Relaxed structures from a DFT study of Ti on Al's site at the top of the slip by 1/6[11-2] on (111) in Al (Fm-3m)

They can include metastable forms and reference structures, such as a clean host or a free molecule. Learned potentials proposed many of the starting structures, and made any amorphous part.

A guest at one site (Al119Ti), relaxed in r2SCAN with the slip held:
120
Lattice="8.4746 -4.8928 0 0 9.7857 0 -0.5367 1.3211 23.1766" pbc="T T T"
Al 5.65 -1.632 1.098
Al 1.414 0.816 1.101
Al 4.236 0.817 1.102
Al 7.063 0.815 1.098
Al 0 3.261 1.094
Al 2.826 3.26 1.1
Al 5.65 3.263 1.094
Al 1.413 5.708 1.099
Al 4.237 5.708 1.098
Al 7.062 5.708 1.1
Al -0.001 8.155 1.099
Al 2.824 8.154 1.096
Al 4.234 -0.815 3.406
Al 7.059 -0.813 3.406
Al 0.003 1.633 3.407
Al 2.824 1.631 3.424
Al 5.647 1.634 3.408
Al 1.412 4.074 3.406
Al 4.237 4.074 3.407
Al 7.066 4.08 3.405
Al 0 6.524 3.4
Al 2.825 6.52 3.407
Al 5.649 6.523 3.4
Al 1.416 8.97 3.406
Al 7.055 -2.44 5.707
Al 2.824 0 5.739
Al 5.639 0.007 5.716
Al 1.413 2.448 5.741
Al 4.238 2.448 5.742
Al 7.068 2.452 5.709
Al -0.007 4.895 5.708
Al 2.826 4.88 5.714
Al 5.657 4.894 5.707
Al 1.415 7.33 5.707
Al 4.235 7.33 5.709
Al 0.009 9.791 5.712
Al 5.628 -1.618 8.021
Al 7.046 0.834 8.015
Al -0.03 3.285 8.008
Al 5.676 3.278 8.012
Al 1.413 5.683 8.02
Al 4.245 5.684 8.015
Al 7.079 5.725 8.008
Al 2.829 8.117 8.008
Al 0.023 8.161 8.01
Al 1.426 0.823 8.061
Al 4.214 0.826 8.073
Al 2.823 3.237 8.074
Al 4.225 -0.806 10.347
Al 7.067 -0.812 10.335
Al -0.003 1.649 10.321
Al 5.647 1.628 10.332
Al 1.415 4.063 10.347
Al 4.233 4.076 10.333
Al 7.058 4.075 10.315
Al 0.004 6.527 10.33
Al 2.829 6.526 10.336
Al 5.654 6.526 10.332
Al 1.427 8.959 10.322
Ti 2.816 1.625 10.438
Al 5.112 -1.956 12.725
Al 7.906 -1.935 12.74
Al 0.931 0.535 12.676
Al 6.535 0.505 12.738
Al 5.073 2.928 12.69
Al 7.938 2.97 12.702
Al 0.863 5.407 12.723
Al 3.706 5.408 12.739
Al 6.542 5.389 12.702
Al 2.277 7.816 12.742
Al 3.728 0.468 12.752
Al 2.271 2.995 12.752
Al 7.942 -3.576 15.027
Al 3.696 -1.133 15.046
Al 6.524 -1.131 15.049
Al 5.116 1.322 15.029
Al 7.938 1.328 15.039
Al 0.867 3.768 15.045
Al 3.704 3.77 15.03
Al 6.532 3.771 15.024
Al 2.283 6.217 15.049
Al 5.118 6.21 15.039
Al 0.875 8.666 15.03
Al 2.287 1.32 15.053
Al 6.527 -2.758 17.349
Al 2.285 -0.316 17.345
Al 0.87 2.136 17.345
Al 3.703 2.137 17.341
Al 6.528 2.142 17.349
Al 5.119 4.582 17.349
Al 7.936 4.581 17.344
Al 0.876 7.032 17.349
Al 5.11 -0.308 17.351
Al 7.935 -0.302 17.352
Al 2.289 4.581 17.351
Al 3.704 7.022 17.352
Al 5.113 -1.939 19.658
Al 7.936 -1.941 19.661
Al 0.875 0.505 19.66
Al 3.699 0.507 19.655
Al 6.526 0.508 19.66
Al 2.289 2.95 19.654
Al 5.112 2.951 19.661
Al 7.938 2.953 19.656
Al 0.879 5.398 19.662
Al 3.702 5.398 19.661
Al 6.525 5.398 19.659
Al 2.288 7.843 19.66
Al 7.937 -3.572 21.969
Al 3.701 -1.126 21.966
Al 6.525 -1.125 21.966
Al 2.288 1.321 21.968
Al 5.113 1.322 21.968
Al 7.938 1.322 21.966
Al 0.877 3.768 21.965
Al 3.7 3.767 21.965
Al 6.527 3.767 21.963
Al 2.288 6.213 21.968
Al 5.113 6.213 21.966
Al 0.875 8.659 21.966

A guest at one site (Al119Ti), relaxed in r2SCAN with the slip held:
120
Lattice="8.4746 -4.8928 0 0 9.7857 0 -0.5367 1.3211 23.1766" pbc="T T T"
Al 5.646 -1.629 1.099
Al 1.412 0.816 1.114
Al 4.235 0.819 1.101
Al 7.062 0.816 1.095
Al 0 3.258 1.099
Al 2.825 3.259 1.099
Al 5.654 3.264 1.099
Al 1.412 5.704 1.1
Al 4.236 5.707 1.094
Al 7.066 5.709 1.099
Al 0.003 8.155 1.098
Al 2.822 8.155 1.1
Al 4.227 -0.809 3.404
Al 7.052 -0.813 3.4
Al -0.002 1.633 3.424
Al 2.829 1.634 3.424
Al 5.657 1.639 3.399
Al 1.412 4.066 3.403
Al 4.248 4.079 3.398
Al 7.072 4.083 3.402
Al 0.003 6.514 3.399
Al 2.822 6.512 3.401
Al 5.643 6.53 3.4
Al 1.412 8.968 3.423
Al 7.035 -2.431 5.706
Al 2.809 0.01 5.745
Al 5.632 0.016 5.71
Al 1.413 2.428 5.746
Al 4.267 2.464 5.705
Al 7.084 2.455 5.711
Al -0.005 4.869 5.71
Al 2.829 4.867 5.71
Al 5.668 4.908 5.71
Al 1.411 7.308 5.706
Al 4.215 7.346 5.711
Al 0.015 9.794 5.746
Al 5.649 -1.632 8.015
Al 4.226 0.819 8.021
Al 7.061 0.818 8.021
Al 0.005 3.247 8.022
Al 2.823 3.249 8.02
Al 5.65 3.262 8.02
Al 1.411 5.709 8.015
Al 4.238 5.706 8.021
Al 7.074 5.708 8.025
Al 0.005 8.166 8.026
Al 2.814 8.166 8.022
Ti 1.417 0.817 8.065
Al 4.271 -0.833 10.34
Al 7.082 -0.816 10.334
Al 0.004 1.628 10.338
Al 2.829 1.633 10.324
Al 5.632 1.615 10.343
Al 1.415 4.115 10.341
Al 4.216 4.07 10.343
Al -0.006 6.547 10.341
Al 2.834 6.542 10.333
Al 5.664 6.507 10.34
Al 1.412 8.974 10.337
Al 7.02 4.052 10.353
Al 5.121 -1.951 12.726
Al 7.941 -1.944 12.719
Al 0.868 0.501 12.731
Al 3.701 0.503 12.698
Al 6.524 0.502 12.724
Al 7.937 2.949 12.737
Al 2.288 2.954 12.699
Al 5.125 2.958 12.729
Al 0.872 5.411 12.726
Al 3.695 5.4 12.724
Al 6.523 5.399 12.735
Al 2.286 7.849 12.72
Al 7.935 -3.572 15.041
Al 3.699 -1.123 15.037
Al 6.525 -1.12 15.042
Al 2.291 1.322 15.026
Al 5.113 1.324 15.042
Al 7.939 1.32 15.046
Al 0.877 3.766 15.037
Al 3.702 3.767 15.043
Al 6.523 3.766 15.049
Al 2.291 6.21 15.041
Al 5.112 6.214 15.045
Al 0.875 8.656 15.041
Al 2.287 -0.308 17.346
Al 5.114 -0.308 17.349
Al 0.877 2.135 17.344
Al 3.699 2.135 17.349
Al 6.525 2.136 17.348
Al 2.289 4.583 17.349
Al 3.7 7.033 17.348
Al 6.524 -2.757 17.352
Al 7.942 -0.311 17.352
Al 5.112 4.583 17.351
Al 7.937 4.583 17.354
Al 0.875 7.027 17.351
Al 5.112 -1.941 19.659
Al 7.939 -1.941 19.658
Al 0.876 0.506 19.661
Al 3.701 0.507 19.661
Al 6.525 0.506 19.659
Al 2.289 2.952 19.659
Al 5.114 2.952 19.657
Al 7.937 2.951 19.66
Al 0.876 5.398 19.661
Al 3.7 5.398 19.66
Al 6.524 5.398 19.663
Al 2.289 7.845 19.659
Al 7.94 -3.571 21.967
Al 3.701 -1.126 21.965
Al 6.525 -1.125 21.962
Al 2.286 1.322 21.969
Al 5.113 1.321 21.965
Al 7.939 1.321 21.966
Al 0.876 3.766 21.967
Al 3.701 3.768 21.963
Al 6.524 3.767 21.966
Al 2.288 6.214 21.966
Al 5.112 6.214 21.967
Al 0.876 8.66 21.964

A guest at one site (Al119Ti), relaxed in r2SCAN with the slip held:
120
Lattice="8.4746 -4.8928 0 0 9.7857 0 -0.5367 1.3211 23.1766" pbc="T T T"
Al 5.641 -1.623 1.093
Al 1.413 0.811 1.109
Al 4.227 0.822 1.096
Al 7.05 0.818 1.092
Al -0.004 3.266 1.11
Al 2.831 3.266 1.111
Al 5.658 3.271 1.093
Al 1.412 5.697 1.094
Al 4.249 5.711 1.091
Al 7.072 5.714 1.095
Al 0.003 8.143 1.092
Al 2.821 8.141 1.092
Al 4.215 -0.81 3.402
Al 7.036 -0.8 3.398
Al 0.011 1.637 3.421
Al 2.814 1.638 3.422
Al 5.634 1.647 3.401
Al 1.414 4.064 3.422
Al 4.265 4.094 3.396
Al 7.083 4.084 3.401
Al -0.006 6.501 3.401
Al 2.83 6.5 3.4
Al 5.666 6.539 3.4
Al 1.412 8.94 3.397
Al 7.08 -2.449 5.716
Al 2.815 0.016 5.714
Al 5.65 -0.002 5.715
Ti 1.415 2.448 5.702
Al 4.222 2.447 5.713
Al 7.061 2.446 5.717
Al 0.01 4.876 5.715
Al 2.818 4.879 5.712
Al 5.649 4.892 5.716
Al 1.411 7.341 5.715
Al 4.236 7.338 5.717
Al 0.006 9.802 5.717
Al 5.667 -1.653 8.028
Al 1.409 0.833 8
Al 4.265 0.799 8.031
Al 7.086 0.81 8.027
Al 0.014 3.25 8.001
Al 5.633 3.246 8.031
Al 2.812 3.254 8.002
Al 1.413 5.741 8.032
Al 4.216 5.702 8.03
Al 7.035 5.691 8.033
Al -0.01 8.183 8.029
Al 2.832 8.179 8.028
Al 4.248 -0.821 10.346
Al 7.075 -0.822 10.34
Al -0.005 1.627 10.319
Al 2.83 1.627 10.319
Al 5.659 1.625 10.348
Al 1.414 4.083 10.322
Al 0.001 6.538 10.346
Al 2.824 6.536 10.349
Al 1.413 8.984 10.341
Al 4.222 4.068 10.352
Al 7.051 4.073 10.353
Al 5.64 6.517 10.351
Al 5.114 -1.939 12.734
Al 7.936 -1.947 12.717
Al 0.87 0.506 12.718
Al 3.698 0.508 12.725
Al 6.527 0.507 12.729
Al 2.29 2.952 12.705
Al 5.117 2.954 12.736
Al 7.941 2.953 12.735
Al 0.876 5.397 12.726
Al 3.704 5.402 12.737
Al 6.52 5.395 12.735
Al 2.288 7.844 12.729
Al 7.938 -3.572 15.045
Al 3.699 -1.122 15.042
Al 6.526 -1.126 15.045
Al 2.286 1.323 15.037
Al 5.114 1.322 15.045
Al 7.941 1.319 15.046
Al 0.877 3.764 15.035
Al 3.698 3.766 15.044
Al 6.526 3.768 15.045
Al 2.289 6.215 15.045
Al 5.112 6.214 15.048
Al 0.875 8.661 15.044
Al 2.289 -0.31 17.349
Al 5.113 -0.311 17.35
Al 7.94 -0.31 17.349
Al 2.288 4.583 17.349
Al 5.113 4.583 17.349
Al 6.524 -2.757 17.353
Al 0.877 2.137 17.353
Al 3.701 2.137 17.352
Al 6.525 2.137 17.35
Al 7.937 4.583 17.351
Al 0.876 7.03 17.352
Al 3.7 7.029 17.351
Al 5.112 -1.941 19.659
Al 7.939 -1.941 19.661
Al 0.875 0.505 19.657
Al 3.701 0.505 19.657
Al 6.526 0.505 19.656
Al 2.287 2.954 19.662
Al 5.114 2.952 19.657
Al 7.939 2.952 19.659
Al 0.876 5.397 19.66
Al 3.7 5.4 19.656
Al 6.524 5.398 19.658
Al 2.289 7.845 19.658
Al 7.94 -3.572 21.965
Al 3.7 -1.126 21.961
Al 6.528 -1.125 21.966
Al 2.285 1.321 21.965
Al 5.108 1.323 21.966
Al 7.938 1.318 21.965
Al 0.876 3.768 21.976
Al 3.699 3.771 21.967
Al 6.526 3.768 21.962
Al 2.289 6.212 21.965
Al 5.117 6.216 21.965
Al 0.875 8.655 21.966

A guest at one site (Al119Ti), relaxed in r2SCAN with the slip held:
120
Lattice="8.4746 -4.8928 0 0 9.7857 0 -0.5367 1.3211 23.1766" pbc="T T T"
Al 5.627 -1.624 1.093
Al 8.448 -1.615 1.089
Al 1.423 0.822 1.116
Al 4.226 0.822 1.117
Al 7.046 0.832 1.093
Al 2.825 3.249 1.117
Al 5.678 3.279 1.089
Al 1.407 5.685 1.093
Al 4.242 5.684 1.092
Al 7.079 5.724 1.093
Al 2.824 8.124 1.089
Al 0.022 8.162 1.094
Al 4.228 -0.799 3.405
Al 7.061 -0.815 3.404
Al 0.017 1.63 3.405
Ti 2.825 1.631 3.406
Al 5.634 1.631 3.404
Al 1.423 4.061 3.404
Al 4.23 4.063 3.403
Al 7.063 4.078 3.405
Al 0.001 6.523 3.405
Al 2.824 6.523 3.405
Al 5.649 6.524 3.404
Al 1.419 8.986 3.406
Al 7.078 -2.464 5.719
Al 2.824 0.013 5.695
Al 5.676 -0.016 5.723
Al 1.424 2.438 5.696
Al 4.227 2.44 5.698
Al 7.045 2.431 5.721
Al 0.023 4.886 5.718
Al 2.825 4.924 5.723
Al 5.628 4.887 5.719
Al 1.406 7.363 5.72
Al 4.243 7.363 5.718
Al -0.026 9.77 5.724
Al 5.661 -1.634 8.029
Al 1.405 0.811 8.009
Al 4.242 0.812 8.009
Al 7.07 0.809 8.029
Al 0.011 3.256 8.025
Al 2.825 3.267 8.011
Al 5.64 3.256 8.027
Al 1.416 5.721 8.029
Al 4.235 5.719 8.03
Al 7.054 5.699 8.029
Al -0.012 8.153 8.031
Al 2.826 8.166 8.028
Al 4.238 -0.812 10.34
Al 7.066 -0.817 10.341
Al 0.003 1.628 10.34
Al 2.825 1.631 10.326
Al 5.646 1.629 10.342
Al 1.416 4.078 10.34
Al 4.233 4.076 10.343
Al 7.058 4.075 10.341
Al 0 6.527 10.345
Al 2.825 6.528 10.341
Al 5.652 6.52 10.344
Al 1.412 8.973 10.342
Al 5.112 -1.938 12.725
Al 7.936 -1.942 12.729
Al 0.875 0.505 12.731
Al 3.699 0.507 12.724
Al 6.528 0.507 12.728
Al 2.289 2.95 12.722
Al 5.113 2.952 12.729
Al 7.938 2.953 12.726
Al 0.878 5.397 12.728
Al 3.703 5.4 12.728
Al 6.525 5.397 12.729
Al 2.286 7.844 12.729
Al 7.936 -3.573 15.046
Al 3.701 -1.125 15.042
Al 6.525 -1.126 15.042
Al 2.289 1.321 15.046
Al 5.114 1.321 15.044
Al 7.938 1.322 15.042
Al 0.876 3.768 15.042
Al 3.701 3.768 15.043
Al 6.526 3.768 15.042
Al 2.288 6.214 15.044
Al 5.113 6.213 15.043
Al 0.874 8.66 15.044
Al 2.288 -0.311 17.348
Al 5.113 -0.31 17.348
Al 7.938 -0.31 17.346
Al 6.526 2.137 17.349
Al 5.113 4.584 17.347
Al 7.937 4.583 17.349
Al 0.877 7.029 17.35
Al 3.701 7.029 17.349
Al 6.524 -2.757 17.35
Al 0.876 2.137 17.352
Al 3.699 2.138 17.353
Al 2.289 4.582 17.351
Al 5.112 -1.942 19.655
Al 7.94 -1.941 19.659
Al 0.878 0.506 19.659
Al 3.699 0.506 19.659
Al 6.521 0.508 19.659
Al 2.288 2.952 19.67
Al 5.111 2.955 19.661
Al 7.938 2.953 19.655
Al 0.876 5.396 19.658
Al 3.701 5.396 19.659
Al 6.529 5.401 19.659
Al 2.288 7.841 19.659
Al 7.947 -3.566 21.962
Al 3.698 -1.138 21.959
Al 6.517 -1.117 21.96
Al 2.288 1.316 21.977
Al 5.103 1.327 21.962
Al 7.927 1.325 21.959
Al 0.871 3.771 21.978
Al 3.706 3.771 21.978
Al 6.533 3.776 21.96
Al 2.288 6.203 21.96
Al 5.125 6.216 21.959
Al 0.879 8.648 21.959

A guest at one site (Al119Ti), relaxed in r2SCAN with the slip held:
120
Lattice="8.4746 -4.8928 0 0 9.7857 0 -0.5367 1.3211 23.1766" pbc="T T T"
Al 5.65 -1.63 1.099
Ti 1.409 0.813 1.094
Al 4.221 0.816 1.099
Al 7.063 0.815 1.099
Al 0.01 3.247 1.098
Al 2.817 3.247 1.098
Al 5.65 3.262 1.1
Al 1.413 5.708 1.099
Al 4.237 5.709 1.098
Al 7.078 5.709 1.098
Al 0.008 8.169 1.099
Al 2.817 8.171 1.099
Al 4.264 -0.832 3.415
Al 7.085 -0.822 3.41
Al 0.011 1.625 3.386
Al 2.814 1.624 3.386
Al 5.633 1.614 3.411
Al 1.413 4.109 3.414
Al 4.215 4.071 3.41
Al 7.035 4.061 3.414
Al -0.005 6.548 3.412
Al 2.83 6.547 3.411
Al 5.666 6.508 3.411
Al 1.413 8.982 3.385
Al 7.073 -2.452 5.718
Al 2.829 -0.004 5.702
Al 5.658 -0.007 5.721
Al 4.227 2.44 5.719
Al 7.051 2.444 5.722
Al 1.413 2.451 5.703
Al 0.003 4.905 5.721
Al 2.822 4.904 5.722
Al 5.642 4.886 5.721
Al 4.248 7.337 5.722
Al 1.413 7.351 5.721
Al -0.006 9.782 5.702
Al 5.654 -1.633 8.025
Al 1.412 0.815 8.011
Al 4.233 0.815 8.023
Al 7.063 0.817 8.028
Al 0.002 3.261 8.024
Al 2.822 3.26 8.024
Al 5.645 3.259 8.024
Al 1.413 5.713 8.024
Al 4.238 5.708 8.028
Al 7.065 5.706 8.023
Al 0.001 8.157 8.025
Al 2.824 8.158 8.024
Al 4.236 -0.815 10.342
Al 7.063 -0.816 10.342
Al 0.002 1.63 10.339
Al 2.824 1.631 10.339
Al 5.65 1.631 10.338
Al 1.412 4.077 10.342
Al 4.237 4.077 10.34
Al 7.062 4.077 10.346
Al 0.001 6.524 10.342
Al 2.824 6.524 10.339
Al 5.651 6.524 10.342
Al 1.412 8.972 10.34
Al 5.113 -1.942 12.725
Al 7.939 -1.941 12.726
Al 0.875 0.505 12.73
Al 3.702 0.506 12.727
Al 6.526 0.507 12.724
Al 2.288 2.951 12.726
Al 5.115 2.952 12.723
Al 7.937 2.952 12.727
Al 0.875 5.398 12.727
Al 3.7 5.398 12.725
Al 6.524 5.399 12.729
Al 2.289 7.845 12.725
Al 7.939 -3.571 15.045
Al 3.7 -1.126 15.039
Al 6.525 -1.126 15.039
Al 2.287 1.322 15.045
Al 5.114 1.323 15.04
Al 7.939 1.32 15.041
Al 0.876 3.767 15.043
Al 3.701 3.768 15.038
Al 6.525 3.767 15.041
Al 2.289 6.213 15.041
Al 5.112 6.215 15.042
Al 0.875 8.66 15.041
Al 6.528 -2.755 17.35
Al 2.286 -0.309 17.349
Al 5.108 -0.307 17.349
Al 7.938 -0.313 17.349
Al 6.525 2.137 17.346
Al 2.288 4.58 17.349
Al 5.117 4.586 17.349
Al 7.941 4.583 17.349
Al 0.876 7.024 17.35
Al 3.7 7.029 17.346
Al 0.876 2.137 17.361
Al 3.698 2.139 17.35
Al 5.104 -1.932 19.653
Al 7.933 -1.936 19.672
Al 0.876 0.5 19.671
Al 3.691 0.512 19.656
Al 6.514 0.509 19.652
Al 7.941 2.939 19.653
Al 2.293 2.956 19.672
Al 5.121 2.96 19.654
Al 0.876 5.387 19.654
Al 3.712 5.401 19.652
Al 6.534 5.404 19.655
Al 2.285 7.832 19.653
Al 7.947 -3.566 21.982
Al 3.679 -1.118 21.961
Al 6.499 -1.109 21.957
Al 2.278 1.327 21.983
Al 5.097 1.336 21.961
Al 7.933 1.298 21.961
Al 0.876 3.756 21.984
Al 3.728 3.784 21.957
Al 6.548 3.774 21.962
Al 2.292 6.191 21.961
Al 5.13 6.23 21.961
Al 0.876 8.629 21.957
